Relaxed structures: P4/mmm PdHg(101) on Cmcm CaAg(010)

5 cells of PdHg(101) on 4 of CaAg(010), with [12-1] along [100]; the film is strained by +2.8% and −1.1% in the plane and −0.6% along its normal. The learned potential PET-MAD placed the film on the substrate, for up to three pairs of terminations. DFT then relaxed up to 6 Å on each side of the interface, with the rest of the substrate held and the rest of the film rigid, and the same atoms of each slab alone.

The interface (24 Ag, 24 Ca, 25 Hg and 25 Pd atoms), relaxed in r2SCAN+rVV10:
98
Lattice="-7.9589 0 0 -3.9794 -9.3906 0 0 0 40.32" pbc="T T F"
Ca -7.957 -8.216 7.094
Ca -3.978 -8.216 7.094
Ca -7.957 -3.52 7.094
Ca -3.978 -3.52 7.094
Ag -9.95 -5.868 7.868
Ag -5.971 -5.868 7.868
Ag -5.971 -1.173 7.868
Ag -1.992 -1.173 7.868
Ag -9.949 -8.217 9.487
Ag -5.969 -8.217 9.487
Ag -5.969 -3.521 9.487
Ag -1.99 -3.521 9.487
Ca -7.962 -5.87 10.25
Ca -3.983 -5.87 10.25
Ca -7.962 -1.174 10.25
Ca -3.983 -1.174 10.25
Ca -9.949 -8.217 12.657
Ca -5.969 -8.217 12.657
Ca -5.969 -3.522 12.657
Ca -1.99 -3.522 12.657
Ag -7.959 -5.869 13.432
Ag -3.979 -5.869 13.432
Ag -7.959 -1.174 13.432
Ag -3.979 -1.174 13.432
Ag -7.959 -8.217 15.081
Ag -3.979 -8.217 15.081
Ag -7.959 -3.522 15.081
Ag -3.979 -3.522 15.081
Ca -9.949 -5.869 15.857
Ca -5.969 -5.869 15.857
Ca -5.969 -1.174 15.857
Ca -1.99 -1.174 15.857
Ca -7.951 -8.217 18.308
Ca -3.984 -8.209 18.297
Ca -3.974 -3.566 18.254
Ca -7.966 -3.478 18.26
Ag -9.873 -5.891 18.99
Ag -6.055 -5.882 19.016
Ag -5.902 -1.159 18.978
Ag -2.04 -1.143 19.015
Ag -5.972 -3.524 20.671
Ag -1.995 -3.507 20.689
Ag -9.816 -8.209 20.866
Ag -6.091 -8.2 20.912
Ca -3.981 -5.973 21.233
Ca -7.909 -1.058 21.235
Ca -7.996 -5.711 21.441
Ca -3.994 -1.29 21.4
Hg -7.696 -8.327 23.549
Pd -1.687 -3.761 23.509
Pd -10.385 -9.374 23.579
Pd -4.928 -7.489 23.585
Hg -6.898 -2.801 23.556
Hg -10.132 -6.595 23.67
Hg -4.47 -4.566 23.773
Hg -1.465 -0.955 23.768
Pd -7.097 -5.539 23.955
Pd -4.138 -1.783 24.004
Hg -3.978 -8.773 25.975
Hg -8.787 -5.006 26.039
Pd -9.102 -7.799 26.079
Hg -6.333 -6.945 26.116
Pd -3.579 -5.979 26.106
Pd -5.949 -4.012 26.134
Hg -3.139 -3.172 26.117
Pd -8.342 -2.202 26.081
Hg -5.669 -1.214 26.115
Pd -2.817 -0.308 26.135
Hg -8.27 -9.165 28.42
Pd -5.484 -8.226 28.42
Hg -10.657 -7.287 28.42
Pd -7.872 -6.348 28.42
Hg -5.086 -5.409 28.42
Pd -2.3 -4.469 28.42
Hg -7.474 -3.53 28.42
Pd -4.688 -2.591 28.42
Hg -1.903 -1.652 28.42
Pd -7.076 -0.713 28.42
Hg -6.976 -7.671 30.733
Hg -9.364 -5.793 30.733
Hg -3.792 -3.914 30.733
Hg -6.18 -2.036 30.733
Hg -0.609 -0.158 30.733
Pd -9.782 -8.634 30.752
Pd -4.211 -6.756 30.752
Pd -6.598 -4.878 30.752
Pd -8.986 -2.999 30.752
Pd -3.415 -1.121 30.752
Pd -6.098 -9.003 32.979
Pd -8.485 -7.125 32.979
Pd -2.914 -5.247 32.979
Pd -5.302 -3.369 32.979
Pd -7.689 -1.491 32.979
Hg -11.243 -8.042 33.243
Hg -5.671 -6.164 33.243
Hg -8.059 -4.286 33.243
Hg -2.488 -2.408 33.243
Hg -4.875 -0.529 33.243

The strained slab of P4/mmm PdHg(101) alone (25 Hg and 25 Pd atoms), relaxed in r2SCAN+rVV10:
50
Lattice="-7.9589 0 0 -3.9794 -9.3906 0 0 0 23.04" pbc="T T F"
Hg -7.65 -8.349 6.698
Hg -10.038 -6.471 6.699
Hg -4.466 -4.593 6.698
Hg -6.854 -2.715 6.699
Hg -1.283 -0.837 6.699
Pd -10.401 -9.27 6.978
Pd -4.832 -7.392 6.977
Pd -7.218 -5.513 6.977
Pd -1.648 -3.636 6.977
Pd -4.036 -1.757 6.977
Hg -3.99 -8.775 9.2
Pd -9.139 -7.814 9.187
Hg -6.377 -6.897 9.2
Pd -3.567 -5.936 9.187
Hg -8.765 -5.019 9.2
Pd -5.954 -4.058 9.187
Hg -3.194 -3.14 9.2
Pd -8.342 -2.18 9.187
Hg -5.582 -1.263 9.201
Pd -2.771 -0.302 9.187
Hg -8.244 -9.133 11.518
Pd -5.458 -8.194 11.518
Hg -10.632 -7.255 11.518
Pd -7.846 -6.316 11.518
Hg -5.06 -5.377 11.518
Pd -2.275 -4.438 11.518
Hg -7.448 -3.499 11.518
Pd -4.662 -2.56 11.518
Hg -1.877 -1.621 11.518
Pd -7.05 -0.681 11.518
Hg -6.95 -7.639 13.831
Hg -9.338 -5.761 13.831
Hg -3.767 -3.883 13.831
Hg -6.154 -2.005 13.831
Hg -0.583 -0.127 13.831
Pd -9.756 -8.602 13.85
Pd -4.185 -6.724 13.85
Pd -6.573 -4.846 13.85
Pd -8.96 -2.968 13.85
Pd -3.389 -1.09 13.85
Pd -6.072 -8.972 16.078
Pd -8.459 -7.093 16.078
Pd -2.888 -5.215 16.078
Pd -5.276 -3.337 16.078
Pd -7.664 -1.459 16.078
Hg -11.217 -8.01 16.341
Hg -5.646 -6.132 16.341
Hg -8.033 -4.254 16.341
Hg -2.462 -2.376 16.341
Hg -4.85 -0.498 16.341
